Relaxed structures from a DFT study of C on O's site next to Ga on Al's site in Al2O3 (R-3c)

They can include metastable forms, forms that only their symmetry keeps from distorting, and reference structures, such as a clean host or a free molecule. Many lattices were held, and may come from another functional. Learned potentials proposed many of the starting structures, and made any amorphous part.

A supercell with the defect (31 Al, 1 C, 1 Ga and 47 O atoms, charge -1, net moment 1 μB), relaxed in HSE06:
80
Lattice="4.7596 8.2438 0 9.5191 0 0 4.7596 -2.7479 -8.6642" pbc="T T T"
Al 9.547 0.001 -8.444
Al 14.284 0 -8.42
Al 11.902 4.123 -8.425
Al 16.658 4.112 -8.429
O 5.626 -1.432 -7.682
O 7.916 -0.069 -7.707
O 10.454 -1.38 -7.59
O 12.633 -0.116 -7.577
O 10.269 1.492 -7.6
O 15.012 1.494 -7.585
O 8.075 2.75 -7.595
O 12.823 2.748 -7.582
O 10.247 4.005 -7.592
O 15.009 4.011 -7.591
O 12.646 5.595 -7.593
O 17.378 5.599 -7.594
Al 7.208 1.337 -6.739
Al 11.906 1.375 -6.736
Al 9.503 5.492 -6.748
Al 14.292 5.488 -6.739
Al 11.891 -1.378 -6.258
Al 9.537 2.764 -6.263
Ga 7.123 -1.401 -6.165
Al 14.304 2.731 -6.245
O 3.991 -1.531 -5.406
O 8.893 -1.509 -5.405
C 6.368 0.124 -5.427
O 11.173 0.109 -5.416
O 8.671 1.414 -5.423
O 13.326 1.389 -5.404
O 11.175 2.627 -5.416
O 6.412 2.725 -5.412
O 8.776 4.221 -5.42
O 13.552 4.229 -5.415
O 10.924 5.369 -5.408
O 15.751 5.495 -5.416
Al 9.51 0.023 -4.576
Al 7.145 4.144 -4.573
Al 11.907 4.091 -4.565
Al 4.709 -0.026 -4.547
Al 7.07 1.418 -4.117
Al 11.891 1.372 -4.096
Al 9.517 5.475 -4.092
Al 14.289 5.501 -4.091
O 3.288 -0.004 -3.251
O 8.056 0.007 -3.268
O 12.616 5.391 -3.267
O 5.461 1.293 -3.176
O 10.251 1.26 -3.244
O 7.857 2.869 -3.245
O 12.614 2.863 -3.248
O 5.677 4.136 -3.237
O 10.431 4.107 -3.233
O 7.865 5.382 -3.24
O 10.216 6.949 -3.201
O 15.011 6.985 -3.236
Al 9.507 2.74 -2.404
Al 4.745 2.762 -2.398
Al 7.139 6.871 -2.398
Al 11.891 6.881 -2.423
Al 4.762 0.011 -1.916
Al 9.524 0 -1.929
Al 7.138 4.121 -1.926
Al 11.887 4.123 -1.922
O 1.663 -0.117 -1.092
O 6.416 -0.118 -1.083
O 4.028 1.483 -1.089
O 8.772 1.487 -1.11
O 10.966 2.749 -1.094
O 6.225 2.757 -1.068
O 4.044 4.03 -1.122
O 8.785 4.01 -1.077
O 6.415 5.609 -1.083
O 11.175 5.605 -1.079
O 8.597 6.87 -1.077
O 13.358 6.871 -1.093
Al 2.385 1.389 -0.219
Al 7.146 1.367 -0.243
Al 4.761 5.496 -0.247
Al 9.519 5.495 -0.233

A supercell with the defect (31 Al, 1 C, 1 Ga and 47 O atoms, charge -1, net moment 1 μB), relaxed in PBEsol:
80
Lattice="4.7596 8.2438 0 9.5191 0 0 4.7596 -2.7479 -8.6642" pbc="T T T"
Al 9.546 0.001 -8.443
Al 14.284 0.001 -8.419
Al 11.901 4.123 -8.423
Al 16.658 4.112 -8.428
O 5.625 -1.435 -7.687
O 7.913 -0.067 -7.708
O 10.454 -1.379 -7.591
O 12.632 -0.117 -7.576
O 10.267 1.493 -7.599
O 15.014 1.494 -7.585
O 12.825 2.747 -7.581
O 8.076 2.75 -7.595
O 10.246 4.004 -7.593
O 15.007 4.01 -7.592
O 12.646 5.597 -7.594
O 17.377 5.601 -7.592
Al 7.206 1.339 -6.738
Al 11.905 1.374 -6.736
Al 9.506 5.494 -6.748
Al 14.29 5.489 -6.741
Al 11.891 -1.379 -6.257
Al 9.537 2.765 -6.263
Ga 7.123 -1.395 -6.159
Al 14.303 2.73 -6.245
O 3.992 -1.532 -5.404
O 8.895 -1.509 -5.408
C 6.366 0.124 -5.43
O 11.173 0.11 -5.415
O 8.668 1.415 -5.418
O 13.326 1.389 -5.402
O 11.176 2.625 -5.415
O 6.416 2.722 -5.417
O 8.776 4.223 -5.42
O 13.553 4.229 -5.415
O 10.923 5.366 -5.412
O 15.749 5.494 -5.416
Al 9.51 0.022 -4.577
Al 7.146 4.143 -4.573
Al 11.908 4.092 -4.566
Al 4.711 -0.025 -4.546
Al 7.074 1.415 -4.119
Al 11.89 1.372 -4.094
Al 9.517 5.476 -4.092
Al 14.289 5.499 -4.09
O 8.055 0.008 -3.27
O 12.615 5.39 -3.268
O 3.288 -0.004 -3.249
O 5.462 1.289 -3.179
O 10.25 1.259 -3.242
O 7.857 2.87 -3.246
O 12.615 2.864 -3.246
O 5.68 4.134 -3.238
O 10.434 4.108 -3.235
O 7.865 5.381 -3.239
O 10.213 6.949 -3.2
O 15.009 6.986 -3.237
Al 9.508 2.741 -2.406
Al 4.746 2.761 -2.399
Al 7.138 6.87 -2.399
Al 11.891 6.88 -2.425
Al 4.761 0.01 -1.915
Al 9.525 0.001 -1.925
Al 7.139 4.121 -1.925
Al 11.888 4.122 -1.921
O 1.664 -0.117 -1.092
O 6.416 -0.12 -1.083
O 4.029 1.485 -1.089
O 8.771 1.49 -1.111
O 10.965 2.747 -1.094
O 6.224 2.756 -1.07
O 4.046 4.03 -1.122
O 8.786 4.009 -1.077
O 6.416 5.61 -1.083
O 11.175 5.605 -1.079
O 8.595 6.87 -1.077
O 13.356 6.871 -1.094
Al 2.385 1.388 -0.217
Al 7.145 1.367 -0.244
Al 4.761 5.497 -0.248
Al 9.519 5.496 -0.235

A supercell with the defect (31 Al, 1 C, 1 Ga and 47 O atoms, charge -1, net moment 1 μB), relaxed in RPBE:
80
Lattice="4.7596 8.2438 0 9.5191 0 0 4.7596 -2.7479 -8.6642" pbc="T T T"
Al 9.546 0.001 -8.442
Al 14.284 0.001 -8.419
Al 11.901 4.122 -8.424
Al 16.658 4.112 -8.428
O 5.619 -1.435 -7.686
O 7.914 -0.063 -7.706
O 10.451 -1.379 -7.591
O 12.634 -0.113 -7.576
O 10.269 1.489 -7.598
O 15.016 1.49 -7.585
O 8.071 2.75 -7.595
O 12.821 2.747 -7.581
O 10.248 4.007 -7.593
O 15.009 4.013 -7.592
O 12.651 5.591 -7.598
O 17.379 5.597 -7.593
Al 7.203 1.34 -6.736
Al 11.905 1.374 -6.736
Al 9.505 5.493 -6.748
Al 14.29 5.489 -6.742
Al 11.892 -1.378 -6.257
Al 9.537 2.764 -6.263
Ga 7.12 -1.389 -6.154
Al 14.303 2.73 -6.245
O 3.992 -1.527 -5.405
O 8.899 -1.504 -5.407
C 6.36 0.132 -5.428
O 11.172 0.106 -5.415
O 8.671 1.414 -5.419
O 13.331 1.389 -5.402
O 11.174 2.628 -5.415
O 6.413 2.726 -5.418
O 8.773 4.218 -5.421
O 13.551 4.226 -5.416
O 10.924 5.363 -5.411
O 15.754 5.494 -5.416
Al 9.511 0.023 -4.575
Al 7.146 4.143 -4.572
Al 11.909 4.09 -4.565
Al 4.711 -0.024 -4.546
Al 7.073 1.415 -4.12
Al 11.891 1.372 -4.094
Al 9.517 5.475 -4.092
Al 14.29 5.499 -4.09
O 8.05 0.008 -3.271
O 12.617 5.394 -3.269
O 3.285 -0.004 -3.249
O 5.465 1.293 -3.179
O 10.253 1.262 -3.242
O 7.859 2.866 -3.246
O 12.617 2.86 -3.246
O 5.675 4.134 -3.238
O 10.429 4.107 -3.234
O 7.867 5.384 -3.239
O 10.218 6.946 -3.203
O 15.012 6.982 -3.236
Al 9.507 2.74 -2.405
Al 4.746 2.762 -2.399
Al 7.139 6.87 -2.399
Al 11.891 6.88 -2.425
Al 4.762 0.01 -1.915
Al 9.525 0 -1.926
Al 7.139 4.121 -1.925
Al 11.888 4.121 -1.92
O 1.662 -0.114 -1.092
O 6.414 -0.116 -1.084
O 4.027 1.482 -1.088
O 8.768 1.485 -1.112
O 10.969 2.746 -1.093
O 6.228 2.756 -1.069
O 4.043 4.034 -1.123
O 8.784 4.013 -1.077
O 6.414 5.606 -1.083
O 11.173 5.602 -1.079
O 8.6 6.868 -1.079
O 13.36 6.871 -1.094
Al 2.385 1.387 -0.215
Al 7.145 1.367 -0.244
Al 4.761 5.497 -0.247
Al 9.52 5.496 -0.235

A supercell with the defect (31 Al, 1 C, 1 Ga and 47 O atoms, charge -1, net moment 1 μB), relaxed in r2SCAN:
80
Lattice="4.7596 8.2438 0 9.5191 0 0 4.7596 -2.7479 -8.6642" pbc="T T T"
Al 9.547 0.001 -8.445
Al 14.284 0.001 -8.422
Al 11.902 4.122 -8.426
Al 16.659 4.112 -8.43
O 5.625 -1.432 -7.683
O 7.916 -0.067 -7.708
O 10.455 -1.379 -7.59
O 12.634 -0.116 -7.577
O 10.269 1.49 -7.6
O 15.014 1.493 -7.586
O 8.075 2.75 -7.595
O 12.824 2.747 -7.581
O 10.247 4.004 -7.592
O 15.009 4.012 -7.591
O 12.649 5.593 -7.596
O 17.379 5.598 -7.593
Al 7.206 1.338 -6.737
Al 11.906 1.375 -6.735
Al 9.505 5.492 -6.746
Al 14.291 5.49 -6.739
Al 11.892 -1.379 -6.259
Al 9.536 2.764 -6.265
Ga 7.122 -1.396 -6.165
Al 14.303 2.731 -6.246
O 3.99 -1.529 -5.404
O 8.896 -1.507 -5.406
C 6.365 0.125 -5.427
O 11.173 0.109 -5.415
O 8.669 1.413 -5.423
O 13.327 1.389 -5.403
O 11.174 2.627 -5.416
O 6.411 2.726 -5.413
O 8.774 4.22 -5.42
O 13.551 4.229 -5.415
O 10.921 5.366 -5.409
O 15.751 5.494 -5.416
Al 9.511 0.023 -4.576
Al 7.145 4.143 -4.571
Al 11.906 4.092 -4.565
Al 4.709 -0.025 -4.544
Al 7.071 1.417 -4.119
Al 11.891 1.373 -4.097
Al 9.516 5.475 -4.093
Al 14.289 5.5 -4.092
O 8.055 0.008 -3.269
O 12.616 5.391 -3.268
O 3.288 -0.003 -3.249
O 5.463 1.292 -3.176
O 10.251 1.26 -3.244
O 7.859 2.868 -3.245
O 12.616 2.862 -3.248
O 5.678 4.136 -3.237
O 10.432 4.107 -3.233
O 7.865 5.382 -3.24
O 10.215 6.948 -3.2
O 15.011 6.983 -3.236
Al 9.508 2.74 -2.404
Al 4.745 2.762 -2.397
Al 7.139 6.871 -2.397
Al 11.891 6.88 -2.422
Al 4.762 0.011 -1.917
Al 9.524 0 -1.93
Al 7.138 4.121 -1.927
Al 11.887 4.123 -1.924
O 1.662 -0.115 -1.092
O 6.415 -0.117 -1.082
O 4.029 1.484 -1.088
O 8.772 1.487 -1.11
O 10.965 2.748 -1.095
O 6.224 2.756 -1.069
O 4.043 4.032 -1.123
O 8.785 4.011 -1.077
O 6.415 5.609 -1.082
O 11.175 5.604 -1.078
O 8.596 6.869 -1.078
O 13.357 6.871 -1.094
Al 2.385 1.388 -0.218
Al 7.146 1.367 -0.242
Al 4.761 5.496 -0.246
Al 9.52 5.496 -0.232
